Relaxed structures from a DFT study of interstitial H near the interface of Si3N4 on Si(001)

They can include metastable forms and reference structures, such as a clean host or a free molecule. Learned potentials proposed many of the starting structures, and made any amorphous part.

A periodic cell (H19N72Si163, charge -1), relaxed in r2SCAN:
254
Lattice="11.5491 0 0 0 11.5491 0 0.5542 0.4135 28.1478" pbc="T T T"
N 6.735 3.672 0.042
Si 6.592 9.123 0.034
N 6.64 10.854 0.047
N 11.405 5.037 0.119
H 0.16 5.971 0.357
Si 9.604 0.687 0.486
N 3.983 3.973 0.498
N 4.153 0.226 0.56
Si 9.919 4.53 0.965
Si 9.744 8.553 1.031
H 8.614 11.286 1.023
Si 2.423 3.481 1.151
Si 2.533 11.531 1.237
Si 5.573 3.902 1.266
Si 2.848 7.757 1.345
Si 5.672 11.525 1.383
Si 5.25 7.942 1.522
Si 9.909 2.341 2.215
Si 2.134 5.69 2.366
Si 9.781 6.401 2.355
Si 5.906 5.907 2.518
Si 5.968 2.001 2.6
Si 2.218 9.649 2.612
Si 9.919 10.246 2.607
Si 2.247 1.81 2.704
Si 5.846 9.767 2.906
Si 8.023 2.154 3.749
Si 0.184 6.04 3.716
Si 0.163 2.069 3.77
Si 7.907 6.068 3.777
Si 3.987 5.813 3.896
Si 0.223 9.738 3.913
Si 7.985 9.864 3.925
Si 4.122 1.943 4.068
Si 3.947 9.763 4.196
Si 0.185 4.057 5.085
Si 7.943 4.087 5.121
Si 0.202 0.165 5.218
Si 7.915 0.256 5.235
Si 7.898 7.91 5.24
Si 4.066 3.948 5.3
Si 4.003 7.732 5.326
Si 0.254 7.828 5.252
Si 4.03 0.128 5.507
Si 9.846 4.05 6.519
Si 9.835 0.169 6.611
Si 2.073 4.015 6.554
Si 6.037 4.03 6.569
Si 5.98 7.839 6.609
Si 9.842 7.845 6.58
Si 2.041 0.187 6.712
Si 6.038 0.18 6.697
Si 2.103 7.807 6.674
Si 9.835 2.142 7.924
Si 2.071 2.144 7.995
Si 6.001 2.142 7.99
Si 2.106 5.891 7.991
Si 5.995 5.927 7.971
Si 9.834 5.933 7.952
Si 2.095 9.751 8
Si 5.991 9.75 7.99
Si 9.825 9.761 7.968
Si 4.034 2.146 9.311
Si 7.933 2.142 9.328
Si 0.191 5.924 9.345
Si 4.048 5.926 9.317
Si 7.91 5.932 9.329
Si 4.043 9.759 9.329
Si 11.712 2.147 9.355
Si 0.187 9.738 9.367
Si 7.903 9.731 9.355
Si 4.036 0.174 10.611
Si 7.907 0.175 10.616
Si 11.735 0.171 10.636
Si 4.029 4.049 10.712
Si 7.899 4.054 10.733
Si 4.032 7.828 10.716
Si 11.738 4.054 10.753
Si 7.888 7.807 10.752
Si 11.744 7.808 10.758
Si 5.967 0.212 11.939
Si 2.119 0.196 11.971
Si 9.815 11.664 11.977
Si 2.129 4.071 12.114
Si 5.939 4.068 12.071
Si 9.818 4.063 12.104
Si 2.134 7.82 12.136
Si 5.934 7.814 12.116
Si 9.813 7.773 12.119
Si 5.897 2.111 13.335
Si 9.821 2.05 13.278
Si 2.084 9.845 13.344
Si 5.989 9.857 13.292
Si 2.157 2.093 13.369
Si 9.808 9.748 13.365
Si 2.152 5.923 13.619
Si 5.896 5.902 13.579
Si 9.816 5.91 13.607
Si 7.87 2.008 14.542
Si 11.738 2.014 14.61
Si 4.056 10.011 14.586
Si 7.875 9.724 14.692
Si 11.716 9.77 14.729
Si 4.035 2.184 14.807
Si 7.824 5.839 14.936
Si 11.772 5.917 15.005
Si 4.036 5.92 15.132
Si 7.861 11.707 15.932
Si 4.124 8.215 15.995
Si 11.645 11.716 16.038
Si 4.016 0.27 16.139
Si 7.878 3.733 16.085
Si 11.723 3.782 16.112
Si 7.778 7.856 16.169
Si 11.841 7.972 16.265
Si 4.001 3.802 16.585
H 9.611 9.776 17.162
Si 9.684 0.665 17.305
Si 9.801 3.144 17.299
Si 9.744 8.288 17.338
Si 2.357 8.677 17.415
Si 6.036 11.697 17.39
Si 1.993 11.782 17.417
Si 5.912 8.527 17.486
Si 6.178 3.222 17.644
Si 1.813 3.307 17.747
N 6.084 10.133 18.192
N 2.106 10.242 18.278
N 6.287 1.552 18.445
N 1.632 1.637 18.493
N 2.771 7.438 18.571
H 6.384 6.679 18.845
N 5.658 7.387 18.773
N 9.808 3.998 18.881
N 6.654 4.345 18.942
N 1.343 4.529 18.948
H 11.588 7.178 18.919
H 6.816 10.099 18.913
N 4.019 5.109 19.441
Si 4.178 6.84 19.435
Si 9.923 11.138 19.423
N 11.126 9.872 19.46
Si 1.355 7.332 19.565
Si 8.228 4.073 19.677
Si 9.819 8.694 19.651
Si 11.335 4.25 19.768
Si 1.238 10.14 19.812
Si 0.781 1.364 20.061
N 10.668 0.864 20.227
Si 6.407 1.687 20.205
Si 5.37 4.306 20.185
N 8.748 10.06 20.151
Si 2.477 4.893 20.278
H 10.049 1.639 20.439
N 7.809 2.622 20.607
N 1.633 8.729 20.576
N 5.087 2.705 20.667
N 0.511 2.924 20.659
N 1.745 6.327 20.836
N 1.58 11.528 20.817
H 3.976 10.255 20.855
N 9.288 7.739 21.02
H 6.127 8.659 21.019
N 8.395 5.046 21.098
N 4.153 7.17 21.21
N 10.956 5.065 21.277
N 5.964 0.558 21.479
H 6.538 5.766 21.624
Si 2.573 7.717 21.562
Si 8.339 9.191 21.626
N 5.783 5.094 21.667
Si 9.602 6.131 21.73
N 6.609 9.209 21.729
N 3.1 4.374 21.823
N 3.971 10.385 21.868
Si 11.253 3.485 22.048
Si 8.294 3.58 21.991
Si 4.855 1.802 22.123
Si 4.296 5.699 22.237
Si 2.644 11.467 22.239
N 3.148 1.576 22.347
N 9.784 2.76 22.332
Si 5.681 10.564 22.269
H 11.576 8.786 22.586
Si 2.494 3.11 22.846
H 11.059 11.45 22.763
N 11.293 7.951 23.087
N 2.399 8.054 23.149
N 0.818 3.058 23.222
N 8.944 9.498 23.256
N 9.312 6.357 23.483
N 7.996 3.756 23.7
N 8.206 0.907 23.789
N 5.42 2.054 23.769
Si 9.118 2.362 23.85
N 2.102 10.832 23.812
N 10.905 11.448 23.77
N 4.238 5.941 23.942
Si 9.806 8.046 23.884
Si 1.092 7.409 23.979
N 6.022 10.824 23.973
Si 9.235 11.061 24.148
N 1.331 5.768 24.15
H 4.427 7.906 24.282
Si 2.662 9.24 24.337
Si 6.562 0.89 24.363
N 3.084 3.531 24.374
Si 8.424 5.216 24.565
H 0.589 5.256 24.648
N 4.302 8.822 24.705
Si 2.824 5.198 24.765
Si 0.792 11.549 24.77
Si 11.952 2.781 24.852
N 7.086 6.248 24.936
N 10.292 2.389 24.993
Si 4.461 2.793 25.065
Si 5.519 5.626 25.054
Si 5.572 9.771 25.277
N 1.402 8.439 25.354
N 1.287 1.499 25.512
N 10.093 8.422 25.593
N 5.222 4.129 25.816
N 8.825 10.891 25.839
N 11.813 4.03 25.954
N 6.532 1.062 26.093
N 9.044 4.614 26.095
N 11.885 10.736 26.149
N 3.906 1.721 26.3
N 7.006 8.878 26.269
Si 11.669 9.063 26.292
Si 8.833 9.283 26.381
Si 10.085 3.25 26.465
N 2.785 5.328 26.496
Si 6.801 7.096 26.46
N 4.788 10.576 26.533
N 5.219 6.517 26.597
Si 8.021 0.576 26.863
Si 2.282 1.728 26.932
Si 5.035 0.643 26.98
H 4.078 10.034 27.007
Si 1.339 4.555 27.137
Si 4.416 5.071 27.089
N 9.123 1.809 27.334
N 7.907 6.653 27.644
Si 8.578 5.095 27.698
Si 11.943 11.133 27.837
H 7.446 3.121 27.913
N 2.039 3.186 27.936
H 10.642 3.406 27.866
N 2.004 11.907 28.009
H 8.452 7.389 28.078
H 3.003 8.364 28.068
N 8.854 9.128 28.105
N 11.603 9.303 28.05

A periodic cell (H19N72Si163, charge -1), relaxed in r2SCAN:
254
Lattice="11.5491 0 0 0 11.5491 0 0.5542 0.4135 28.1478" pbc="T T T"
N 6.866 3.537 0.026
N 11.397 5.04 0.079
Si 6.568 8.954 0.054
N 6.553 10.642 0.113
H 0.131 5.988 0.296
N 4.044 3.944 0.461
N 4.158 0.217 0.567
Si 9.704 0.459 0.802
Si 9.917 4.577 0.974
Si 9.723 8.483 0.985
Si 2.486 3.471 1.149
Si 5.646 3.802 1.216
Si 2.549 11.515 1.241
Si 2.816 7.745 1.334
Si 5.645 11.416 1.412
Si 5.21 7.832 1.54
Si 9.957 2.391 2.187
Si 2.124 5.682 2.346
Si 9.775 6.406 2.377
Si 5.889 5.811 2.51
Si 9.662 10.22 2.501
Si 5.986 1.918 2.583
Si 2.13 9.647 2.59
Si 2.263 1.811 2.692
Si 5.721 9.674 2.923
Si 0.189 2.204 3.72
Si 8.037 2.162 3.724
Si 0.186 6.093 3.712
Si 7.877 6.05 3.771
Si 3.967 5.774 3.888
Si 7.832 9.847 3.938
Si 0.123 10.032 3.852
Si 4.133 1.925 4.061
Si 3.838 9.733 4.205
Si 0.184 4.126 5.088
Si 7.93 4.08 5.118
Si 0.17 7.99 5.119
Si 7.883 0.257 5.225
Si 7.858 7.889 5.239
Si 4.044 3.928 5.303
Si 3.949 7.704 5.317
Si 0.157 0.516 5.389
Si 4.012 0.106 5.497
H 0.143 1.869 6.348
Si 9.835 4.04 6.505
Si 9.821 7.848 6.543
Si 9.751 0.143 6.637
Si 2.055 4.008 6.557
Si 6.02 4.024 6.561
Si 2.014 7.834 6.606
Si 5.933 7.836 6.597
Si 2.062 0.161 6.736
Si 6.012 0.185 6.683
Si 9.816 2.133 7.903
Si 2.056 5.914 7.947
Si 9.813 5.934 7.922
Si 2.05 2.135 7.984
Si 5.979 2.143 7.989
Si 5.969 5.927 7.957
Si 2.089 9.73 7.991
Si 9.788 9.737 7.96
Si 5.973 9.752 7.976
Si 11.688 2.135 9.335
Si 4.01 2.154 9.303
Si 7.918 2.156 9.318
Si 4.008 5.949 9.284
Si 7.891 5.942 9.309
Si 11.712 5.919 9.328
Si 11.717 9.734 9.347
Si 4.029 9.757 9.323
Si 7.877 9.727 9.353
Si 4.023 0.179 10.597
Si 7.888 0.184 10.601
Si 11.717 0.167 10.621
Si 11.715 4.045 10.732
Si 4.007 4.066 10.686
Si 7.875 4.063 10.719
Si 4.023 7.831 10.709
Si 7.867 7.807 10.746
Si 11.726 7.805 10.74
Si 5.952 0.213 11.925
Si 2.105 0.195 11.953
Si 9.798 11.664 11.961
Si 2.11 4.073 12.091
Si 5.916 4.087 12.052
Si 9.798 4.065 12.086
Si 2.118 7.821 12.119
Si 5.919 7.813 12.114
Si 9.798 7.775 12.106
Si 2.146 2.095 13.347
Si 5.883 2.12 13.312
Si 9.807 2.052 13.262
Si 2.076 9.848 13.328
Si 5.978 9.861 13.281
Si 9.796 9.752 13.351
Si 2.14 5.923 13.6
Si 5.883 5.905 13.574
Si 9.803 5.91 13.593
Si 7.855 2.014 14.527
Si 11.728 2.018 14.59
Si 4.046 10.014 14.573
Si 7.865 9.731 14.678
Si 11.709 9.773 14.712
Si 4.025 2.186 14.788
Si 7.815 5.84 14.926
Si 11.763 5.92 14.987
Si 4.023 5.921 15.12
Si 7.852 11.713 15.923
Si 4.12 8.216 15.978
Si 11.644 11.72 16.019
Si 4.014 0.275 16.126
Si 7.872 3.735 16.076
Si 11.721 3.785 16.095
Si 7.773 7.861 16.151
Si 11.841 7.974 16.246
Si 3.998 3.8 16.569
H 9.615 9.786 17.138
Si 9.685 0.674 17.284
Si 9.801 3.148 17.28
Si 9.743 8.297 17.309
Si 2.358 8.678 17.399
Si 6.031 11.697 17.387
Si 1.993 11.785 17.4
Si 5.909 8.527 17.468
Si 6.175 3.215 17.639
Si 1.813 3.307 17.73
N 6.074 10.13 18.186
N 2.112 10.245 18.264
N 6.283 1.548 18.453
N 1.63 1.638 18.483
N 2.773 7.435 18.555
N 5.661 7.376 18.749
H 6.383 6.662 18.804
N 9.813 3.996 18.87
N 6.657 4.335 18.94
N 1.345 4.526 18.939
H 11.586 7.18 18.909
H 6.811 10.094 18.901
N 4.025 5.101 19.436
Si 4.183 6.835 19.412
N 11.133 9.89 19.445
Si 9.929 11.155 19.401
Si 1.358 7.333 19.547
Si 9.824 8.712 19.613
Si 8.234 4.066 19.665
Si 11.339 4.248 19.756
Si 1.246 10.148 19.795
Si 0.786 1.366 20.05
N 8.749 10.076 20.121
N 10.673 0.868 20.229
Si 6.423 1.685 20.212
Si 5.379 4.302 20.184
Si 2.478 4.893 20.264
H 10.052 1.651 20.408
N 7.833 2.618 20.607
N 1.635 8.733 20.556
N 5.114 2.706 20.695
N 0.511 2.925 20.655
N 1.752 6.331 20.822
N 1.595 11.535 20.81
H 4.01 10.262 20.865
N 9.3 7.759 20.983
H 6.136 8.669 21.028
N 8.401 5.047 21.08
N 4.162 7.174 21.187
N 10.959 5.067 21.265
N 5.998 0.561 21.499
Si 2.584 7.726 21.536
H 6.526 5.794 21.604
Si 8.356 9.215 21.599
N 5.789 5.103 21.663
Si 9.603 6.15 21.68
N 6.628 9.217 21.733
N 3.099 4.372 21.811
N 3.995 10.396 21.878
Si 11.257 3.487 22.042
Si 8.307 3.587 21.988
Si 4.893 1.796 22.152
Si 4.293 5.703 22.212
Si 2.66 11.473 22.231
Si 5.708 10.572 22.289
N 3.178 1.575 22.358
N 9.792 2.775 22.374
H 11.602 8.773 22.499
Si 2.512 3.107 22.835
H 11.033 11.569 22.797
N 11.314 7.972 23.05
N 2.417 8.08 23.12
N 0.828 3.041 23.214
N 8.973 9.539 23.226
N 9.295 6.416 23.413
N 7.997 3.806 23.698
N 8.228 0.943 23.848
N 5.447 2.034 23.809
Si 9.824 8.084 23.832
N 2.106 10.839 23.806
N 10.9 11.522 23.807
Si 9.111 2.412 23.898
N 4.223 5.946 23.913
Si 1.109 7.431 23.939
N 6.059 10.822 23.996
N 1.361 5.787 24.089
H 4.446 7.923 24.231
Si 9.236 11.08 24.176
Si 2.677 9.248 24.324
Si 6.594 0.881 24.439
N 3.089 3.529 24.372
H 0.602 5.275 24.531
Si 8.393 5.325 24.473
Si 2.83 5.203 24.746
N 4.313 8.822 24.684
Si 11.99 2.745 24.84
Si 0.806 11.541 24.776
N 7.045 6.302 24.874
Si 5.499 5.64 25.016
N 10.283 2.512 25.065
Si 4.473 2.795 25.069
N 1.411 8.435 25.331
Si 5.569 9.768 25.285
N 1.302 1.488 25.529
N 10.102 8.398 25.553
N 5.244 4.14 25.788
N 8.813 10.837 25.848
N 11.949 4.086 25.9
N 9.114 4.883 26.002
N 11.894 10.717 26.146
N 6.58 1.009 26.179
Si 10.306 3.723 26.248
N 3.931 1.73 26.31
N 6.988 8.843 26.27
Si 11.668 9.04 26.269
Si 6.772 7.083 26.435
Si 8.823 9.227 26.357
N 2.817 5.342 26.482
N 4.746 10.581 26.507
N 5.197 6.522 26.56
Si 2.313 1.719 26.943
Si 5.041 0.631 26.999
H 4.056 10.029 27.001
Si 8.004 11.94 27.026
Si 4.446 5.068 27.07
Si 1.419 4.579 27.16
H 10.257 3.256 27.628
Si 8.588 5.091 27.676
N 7.798 6.591 27.673
Si 11.999 11.082 27.83
N 9.038 1.332 27.885
N 2.066 3.187 27.931
H 2.993 8.329 28.046
N 11.604 9.252 28.029
N 2.042 11.885 27.99
H 7.763 2.984 28.122
H 8.385 7.319 28.071
N 8.848 9.009 28.064

A periodic cell (H19N72Si163, charge -1), relaxed in r2SCAN:
254
Lattice="11.5491 0 0 0 11.5491 0 0.5542 0.4135 28.1478" pbc="T T T"
N 6.866 3.535 0.026
N 11.406 5.043 0.072
Si 6.57 8.959 0.059
N 6.559 10.647 0.12
H 0.134 5.997 0.272
N 4.039 3.919 0.467
N 4.162 0.225 0.566
Si 9.729 0.474 0.78
Si 9.93 4.57 0.962
Si 9.725 8.475 0.979
Si 2.486 3.412 1.168
Si 5.643 3.785 1.22
Si 2.55 0.025 1.259
Si 2.819 7.735 1.331
Si 5.648 11.439 1.416
Si 5.214 7.837 1.548
Si 9.953 2.4 2.164
Si 2.136 5.659 2.335
Si 9.776 6.392 2.378
Si 5.888 5.807 2.504
Si 9.645 10.221 2.486
Si 6.004 1.928 2.608
Si 2.178 9.657 2.567
Si 2.125 1.811 2.757
Si 5.723 9.687 2.924
Si 8.083 2.164 3.743
Si 0.203 6.065 3.7
Si 7.873 6.052 3.771
Si 0.119 9.875 3.766
Si 3.969 5.77 3.886
Si 4.09 1.927 4.001
Si 11.427 2.139 3.995
Si 7.83 9.854 3.953
Si 3.846 9.738 4.219
H 10.001 2.145 4.848
Si 7.935 4.087 5.117
Si 0.192 4.157 5.138
Si 0.17 7.927 5.141
Si 0.205 0.163 5.238
Si 7.902 0.271 5.227
Si 7.857 7.89 5.237
Si 4.049 3.909 5.282
Si 3.954 7.701 5.315
Si 4.018 0.137 5.475
Si 6.02 4.032 6.545
Si 9.831 4.076 6.518
Si 9.82 0.168 6.601
Si 2.078 4.038 6.558
Si 2.026 7.845 6.614
Si 5.934 7.838 6.598
Si 9.81 7.862 6.558
Si 2.049 0.18 6.702
Si 6.019 0.181 6.673
Si 9.82 2.153 7.897
Si 9.801 5.954 7.946
Si 5.984 2.146 7.968
Si 2.043 2.151 7.977
Si 2.058 5.931 7.963
Si 5.965 5.927 7.955
Si 2.08 9.757 7.99
Si 5.971 9.756 7.973
Si 9.799 9.77 7.958
Si 4.014 2.154 9.286
Si 7.919 2.15 9.305
Si 11.687 2.151 9.34
Si 11.708 5.936 9.336
Si 4.01 5.959 9.29
Si 7.88 5.955 9.318
Si 7.88 9.733 9.345
Si 4.027 9.764 9.318
Si 11.716 9.742 9.352
Si 4.02 0.186 10.591
Si 7.892 0.185 10.597
Si 11.718 0.176 10.62
Si 4.001 4.067 10.677
Si 7.881 4.065 10.709
Si 11.717 4.061 10.736
Si 4.02 7.841 10.71
Si 7.863 7.819 10.749
Si 11.73 7.817 10.748
Si 5.952 0.224 11.92
Si 2.105 0.204 11.953
Si 5.917 4.084 12.041
Si 9.8 11.671 11.961
Si 2.112 4.079 12.093
Si 9.798 4.07 12.086
Si 2.12 7.83 12.125
Si 5.917 7.828 12.114
Si 9.796 7.782 12.107
Si 2.147 2.102 13.35
Si 5.884 2.126 13.312
Si 9.807 2.058 13.263
Si 2.076 9.857 13.33
Si 5.976 9.874 13.28
Si 9.797 9.758 13.352
Si 2.142 5.928 13.602
Si 5.883 5.908 13.564
Si 9.803 5.916 13.592
Si 7.856 2.019 14.527
Si 11.729 2.022 14.591
Si 4.046 10.023 14.575
Si 7.864 9.739 14.677
Si 11.709 9.779 14.713
Si 4.026 2.192 14.789
Si 7.813 5.844 14.922
Si 11.764 5.923 14.986
Si 4.027 5.924 15.116
Si 7.853 11.719 15.923
Si 4.122 8.22 15.975
Si 11.644 11.725 16.021
Si 4.014 0.281 16.128
Si 7.872 3.74 16.076
Si 11.722 3.789 16.096
Si 7.773 7.866 16.148
Si 11.842 7.978 16.245
Si 3.999 3.804 16.571
H 9.615 9.788 17.134
Si 9.685 0.678 17.285
Si 9.802 3.152 17.281
Si 9.743 8.3 17.307
Si 2.361 8.679 17.398
Si 6.031 11.701 17.387
Si 1.994 11.787 17.401
Si 5.91 8.53 17.467
Si 6.177 3.218 17.64
Si 1.814 3.309 17.731
N 6.076 10.134 18.183
N 2.114 10.247 18.262
N 1.631 1.64 18.483
N 6.286 1.55 18.453
N 2.775 7.435 18.553
N 5.661 7.379 18.747
H 6.388 6.67 18.811
N 9.814 3.999 18.869
N 6.658 4.337 18.941
N 1.346 4.527 18.939
H 11.589 7.181 18.906
H 6.813 10.098 18.9
N 4.027 5.101 19.435
Si 4.185 6.834 19.412
N 11.135 9.89 19.442
Si 9.931 11.155 19.402
Si 1.36 7.333 19.546
Si 9.825 8.713 19.612
Si 8.235 4.067 19.666
Si 11.34 4.249 19.757
Si 1.248 10.149 19.795
Si 0.788 1.366 20.051
N 8.751 10.076 20.12
N 10.675 0.868 20.229
Si 6.425 1.685 20.212
Si 5.379 4.302 20.186
Si 2.48 4.893 20.264
H 10.054 1.649 20.413
N 7.834 2.619 20.606
N 1.638 8.733 20.554
N 5.115 2.705 20.695
N 0.512 2.925 20.654
N 1.753 6.332 20.821
N 1.597 11.534 20.809
H 4.015 10.264 20.863
N 9.303 7.758 20.981
H 6.14 8.669 21.026
N 8.402 5.048 21.08
N 4.164 7.172 21.187
N 10.96 5.067 21.266
N 6 0.559 21.497
Si 2.586 7.725 21.536
H 6.528 5.794 21.605
Si 8.358 9.214 21.6
N 5.79 5.102 21.663
Si 9.604 6.15 21.681
N 6.631 9.216 21.732
N 3.101 4.372 21.81
N 3.998 10.394 21.877
Si 11.258 3.486 22.043
Si 8.308 3.587 21.988
Si 4.895 1.794 22.152
Si 4.295 5.702 22.216
Si 2.663 11.47 22.231
Si 5.71 10.57 22.29
N 3.18 1.573 22.356
N 9.792 2.774 22.372
H 11.603 8.77 22.502
Si 2.514 3.104 22.835
H 11.033 11.565 22.797
N 11.315 7.967 23.05
N 2.419 8.076 23.12
N 0.83 3.038 23.213
N 8.976 9.536 23.226
N 9.293 6.416 23.412
N 7.998 3.806 23.697
N 8.23 0.94 23.848
N 5.45 2.031 23.808
Si 9.826 8.081 23.834
N 2.107 10.834 23.804
N 10.901 11.517 23.807
Si 9.112 2.411 23.896
N 4.226 5.942 23.917
Si 1.112 7.426 23.939
N 6.06 10.819 23.996
N 1.364 5.783 24.09
H 4.449 7.919 24.233
Si 9.237 11.077 24.177
Si 2.679 9.243 24.325
Si 6.596 0.878 24.44
N 3.091 3.525 24.371
H 0.606 5.272 24.537
Si 8.391 5.325 24.474
Si 2.833 5.198 24.748
N 4.315 8.818 24.685
Si 11.992 2.741 24.839
Si 0.808 11.537 24.774
N 7.043 6.3 24.879
Si 5.499 5.635 25.025
N 10.285 2.513 25.061
Si 4.474 2.789 25.068
N 1.413 8.43 25.33
Si 5.571 9.764 25.287
N 1.303 1.482 25.524
N 10.104 8.395 25.554
N 5.245 4.132 25.791
N 8.813 10.831 25.846
N 11.953 4.081 25.9
N 9.116 4.885 25.999
N 11.9 10.711 26.145
N 6.582 1.004 26.179
Si 10.308 3.724 26.243
N 3.931 1.721 26.302
N 6.989 8.839 26.274
Si 11.672 9.035 26.27
Si 6.772 7.078 26.443
Si 8.823 9.222 26.357
N 2.822 5.336 26.483
N 4.75 10.575 26.512
N 5.199 6.511 26.571
Si 2.313 1.712 26.939
Si 5.041 0.627 27.002
H 4.062 10.027 27.009
Si 8.007 11.936 27.026
Si 4.446 5.053 27.08
Si 1.426 4.572 27.162
H 10.249 3.256 27.622
Si 8.589 5.086 27.676
N 7.802 6.588 27.677
Si 12.012 11.081 27.827
N 9.053 1.327 27.872
N 2.067 3.176 27.925
H 3.003 8.331 28.044
N 11.611 9.247 28.03
N 2.049 11.884 27.994
H 7.763 2.981 28.122
H 8.388 7.316 28.074
N 8.85 9.007 28.066
